Relaxed structures: F-43m AlP(110) on R-3m RbSmO2(10-14)

4 cells of AlP(110) on 3 of RbSmO2(10-14), with [1-10] along [20-2-1]; the film is strained by −0.3% and −1.9% in the plane and +0.9% along its normal. The learned potential PET-MAD placed the film on the substrate, for up to three pairs of terminations. DFT then relaxed up to 6 Å on each side of the interface, with the rest of the substrate held and the rest of the film rigid, and the same atoms of each slab alone.

The interface (40 Al, 42 O, 40 P, 21 Rb and 21 Sm atoms), relaxed in r2SCAN+rVV10:
164
Lattice="0 7.7012 0 -10.7161 0 0 0 0 50.4" pbc="T T F"
Rb -10.707 5.52 7.022
Rb -7.135 5.52 7.022
Rb -3.563 5.52 7.022
O -8.933 0.279 7.273
O -5.361 0.279 7.273
O -1.789 0.279 7.273
Sm -7.147 1.642 7.514
Sm -3.575 1.642 7.514
Sm -0.003 1.642 7.514
O -8.93 3.217 7.618
O -5.358 3.217 7.618
O -1.786 3.217 7.618
O -7.144 1.851 9.67
O -3.572 1.851 9.67
O 0 1.851 9.67
Sm -8.932 3.369 9.877
Sm -5.36 3.369 9.877
Sm -1.788 3.369 9.877
Rb -8.926 7.115 9.891
Rb -5.354 7.115 9.891
Rb -1.782 7.115 9.891
O -7.145 4.831 10.162
O -3.573 4.831 10.162
O -0.001 4.831 10.162
O -8.93 3.377 12.193
O -5.358 3.377 12.193
O -1.786 3.377 12.193
Rb -7.144 1.074 12.432
Rb -3.572 1.074 12.432
Rb 0 1.074 12.432
Sm -7.144 4.925 12.432
Sm -3.572 4.925 12.432
Sm 0 4.925 12.432
O -8.93 6.472 12.672
O -5.358 6.472 12.672
O -1.786 6.472 12.672
O -7.144 5.033 14.805
O -3.572 5.033 14.805
O 0 5.033 14.805
Rb -8.93 2.731 15.044
Rb -5.358 2.731 15.044
Rb -1.786 2.731 15.044
Sm -8.93 6.581 15.044
Sm -5.358 6.581 15.044
Sm -1.786 6.581 15.044
O -7.144 0.428 15.284
O -3.572 0.428 15.284
O 0 0.428 15.284
O -8.93 6.69 17.418
O -5.358 6.69 17.418
O -1.786 6.69 17.418
Sm -7.144 0.537 17.657
Sm -3.572 0.537 17.657
Sm 0 0.537 17.657
Rb -7.144 4.387 17.657
Rb -3.572 4.387 17.657
Rb 0 4.387 17.657
O -8.93 2.085 17.896
O -5.358 2.085 17.896
O -1.786 2.085 17.896
O -7.106 0.623 20.006
O -3.579 0.615 20.023
O -0.025 0.63 19.989
Rb -5.367 6.054 20.226
Sm -8.935 2.104 20.252
Sm -5.344 2.19 20.272
Sm -1.789 2.156 20.311
Rb -8.963 5.987 20.259
Rb -1.701 6.084 20.422
O -7.112 3.687 20.541
O -0.026 3.671 20.605
O -3.578 3.815 20.718
O -8.909 2.089 22.534
O -5.299 2.231 22.586
O -1.862 2.239 22.597
O -8.935 5.129 22.753
Sm -10.594 3.624 22.894
Sm -7.249 3.652 22.874
Rb -7.119 7.589 22.862
Rb -3.61 0.038 22.983
Sm -3.601 3.62 23.071
Rb -10.487 7.5 23.665
O -1.447 5.04 23.872
O -5.623 4.948 24.065
Al -1.651 5.061 25.641
P -7.989 3.213 25.731
Al -6.421 5.091 25.66
P -7.938 6.957 25.795
P -2.87 3.061 25.863
P -2.856 7.036 25.884
Al -6.979 1.247 26.373
Al -1.726 1.201 26.468
P -0.058 5.08 27.572
Al -9.309 3.244 27.692
Al -9.28 6.906 27.718
P -10.57 1.22 27.804
P -5.34 5.083 27.794
Al -3.997 3.189 27.896
Al -3.99 6.981 27.902
P -5.306 1.238 27.955
P -8.052 3.165 29.728
Al -1.23 5.071 29.687
Al -6.717 1.221 29.824
Al -1.247 1.218 29.768
P -2.597 3.149 29.783
Al -6.662 5.066 29.754
P -8.041 6.972 29.75
P -2.599 6.991 29.794
P -10.672 1.207 31.714
P -5.314 1.207 31.714
Al -9.323 3.131 31.714
Al -3.965 3.131 31.714
P -10.672 5.057 31.714
P -5.314 5.057 31.714
Al -9.323 6.982 31.714
Al -3.965 6.982 31.714
Al -6.644 1.206 33.664
Al -1.286 1.206 33.664
P -7.993 3.132 33.664
P -2.635 3.132 33.664
Al -6.644 5.057 33.664
Al -1.286 5.057 33.664
P -7.993 6.982 33.664
P -2.635 6.982 33.664
P -10.672 1.207 35.614
P -5.314 1.207 35.614
Al -9.323 3.131 35.614
Al -3.965 3.131 35.614
P -10.672 5.057 35.614
P -5.314 5.057 35.614
Al -9.323 6.982 35.614
Al -3.965 6.982 35.614
Al -6.644 1.206 37.564
Al -1.286 1.206 37.564
P -7.993 3.132 37.564
P -2.635 3.132 37.564
Al -6.644 5.057 37.564
Al -1.286 5.057 37.564
P -7.993 6.982 37.564
P -2.635 6.982 37.564
P -10.698 1.208 39.53
P -5.34 1.208 39.53
Al -9.341 3.134 39.486
Al -3.983 3.134 39.486
P -10.698 5.059 39.53
P -5.34 5.059 39.53
Al -9.341 6.984 39.486
Al -3.983 6.984 39.486
P -7.996 3.131 41.437
P -2.638 3.131 41.437
P -7.996 6.982 41.437
P -2.638 6.982 41.437
Al -6.642 1.205 41.539
Al -1.284 1.205 41.539
Al -6.642 5.056 41.539
Al -1.284 5.056 41.539
Al -9.732 3.134 42.978
Al -4.373 3.134 42.978
Al -9.732 6.984 42.978
Al -4.373 6.984 42.978
P -5.474 1.206 43.592
P -0.116 1.206 43.592
P -5.474 5.057 43.592
P -0.116 5.057 43.592

The strained slab of F-43m AlP(110) alone (40 Al and 40 P atoms), relaxed in r2SCAN+rVV10:
80
Lattice="0 7.7012 0 -10.7161 0 0 0 0 32" pbc="T T F"
P -8.129 3.053 7.025
P -2.771 3.053 7.025
P -8.129 6.903 7.025
P -2.771 6.904 7.025
Al -7.017 1.128 7.638
Al -1.659 1.128 7.638
Al -7.017 4.978 7.638
Al -1.659 4.979 7.638
Al -9.29 3.052 9.083
Al -3.932 3.052 9.083
Al -9.29 6.903 9.082
Al -3.932 6.903 9.082
P -10.648 1.127 9.191
P -5.29 1.127 9.191
P -10.648 4.978 9.19
P -5.29 4.978 9.191
Al -6.636 1.127 11.146
Al -1.278 1.127 11.146
P -7.999 3.052 11.1
P -2.641 3.052 11.1
Al -6.636 4.978 11.146
Al -1.278 4.978 11.146
P -8 6.903 11.1
P -2.642 6.903 11.1
P -10.65 1.127 13.076
P -5.292 1.127 13.076
Al -9.301 3.052 13.076
Al -3.943 3.052 13.076
P -10.65 4.977 13.076
P -5.292 4.977 13.076
Al -9.301 6.902 13.076
Al -3.943 6.902 13.076
Al -6.622 1.126 15.026
Al -1.264 1.126 15.026
P -7.971 3.052 15.026
P -2.613 3.052 15.026
Al -6.622 4.977 15.026
Al -1.264 4.977 15.026
P -7.971 6.903 15.026
P -2.613 6.903 15.026
P -10.65 1.127 16.976
P -5.292 1.127 16.976
Al -9.301 3.052 16.976
Al -3.943 3.052 16.976
P -10.65 4.977 16.976
P -5.292 4.977 16.976
Al -9.301 6.902 16.976
Al -3.943 6.902 16.976
Al -6.622 1.126 18.926
Al -1.264 1.126 18.926
P -7.971 3.052 18.926
P -2.613 3.052 18.926
Al -6.622 4.977 18.926
Al -1.264 4.977 18.926
P -7.971 6.903 18.926
P -2.613 6.903 18.926
Al -9.319 3.054 20.848
Al -3.961 3.054 20.848
Al -9.319 6.905 20.848
Al -3.961 6.905 20.848
P -10.677 1.129 20.892
P -5.319 1.129 20.892
P -10.677 4.979 20.892
P -5.319 4.979 20.892
P -7.974 3.051 22.799
P -2.616 3.051 22.799
P -7.974 6.902 22.799
P -2.616 6.902 22.799
Al -6.621 1.126 22.901
Al -1.263 1.126 22.901
Al -6.621 4.976 22.901
Al -1.263 4.976 22.901
Al -9.71 3.054 24.34
Al -4.352 3.054 24.34
Al -9.71 6.904 24.34
Al -4.352 6.904 24.34
P -5.453 1.127 24.954
P -0.095 1.127 24.954
P -5.453 4.977 24.954
P -0.095 4.977 24.954
